Relaxed point defects in La2NiO4 (P42/ncm)

Each is one defect in a periodic cell, named by the atoms that it adds and removes. Nearby atoms may have rearranged, and its site needn't be the most stable one. Unless it was free, the lattice is the bulk crystal's, which may come from another functional.

One interstitial O atom (La16Ni8O33), relaxed in r2SCAN+U with the lattice free:
57
Lattice="-5.5136 -5.5145 0.0017 -5.5135 5.5144 0.0041 -16.5341 -0.0028 -12.5635" pbc="T T T"
O -20.705 -1.474 -12.471
Ni -22.064 2.661 -12.539
O -17.939 -1.498 -12.413
O -23.483 -1.363 -12.4
La -19.417 -2.873 -10.787
La -16.612 -0.059 -10.838
La -21.942 -0.032 -10.777
La -19.273 2.652 -10.829
O -19.114 0.345 -10.463
O -16.772 2.258 -10.502
O -14.031 0.104 -10.399
O -21.85 2.515 -10.408
O -20.702 -1.465 -9.442
O -16.73 -0.294 -8.477
O -19.143 2.916 -8.488
O -18.876 -3.023 -8.418
O -11.45 0.146 -8.391
La -16.575 -2.873 -8.054
La -19.271 -0.212 -8.098
La -13.774 -0.019 -8.055
La -16.6 2.778 -8.107
O -15.083 -4.178 -6.471
O -15.217 1.305 -6.49
O -15.198 4.063 -6.415
O -12.471 -4.145 -6.272
Ni -13.789 -2.833 -6.308
Ni -16.572 -0.083 -6.345
Ni -11.056 -0.058 -6.275
Ni -13.789 2.659 -6.283
O -15.128 -1.523 -6.224
O -12.483 -1.506 -6.109
O -12.418 4.066 -6.087
O -12.41 1.294 -5.982
La -11 -2.873 -4.588
La -8.316 -0.057 -4.585
La -13.89 -0.039 -4.571
La -10.979 2.659 -4.561
O -10.891 -5.404 -4.101
O -8.549 -2.935 -4.061
O -10.798 -0.026 -4.081
O -8.445 2.477 -4.074
O -8.206 5.182 -2.264
O -11.229 -2.692 -2.222
O -5.6 -2.582 -2.242
O -8.083 -0.25 -2.249
La -8.273 -2.776 -1.751
La -11.089 -0.174 -1.759
La -5.557 -0.107 -1.739
La -8.255 2.724 -1.736
O -6.902 -4.21 -0.342
O -9.622 1.237 -0.228
O -4.167 1.301 -0.219
O -9.607 -1.403 -0.094
O -6.981 1.25 -0.054
Ni -5.556 -2.85 -0.05
Ni -8.294 -0.067 -0.014
Ni -2.76 -0.069 -0.04
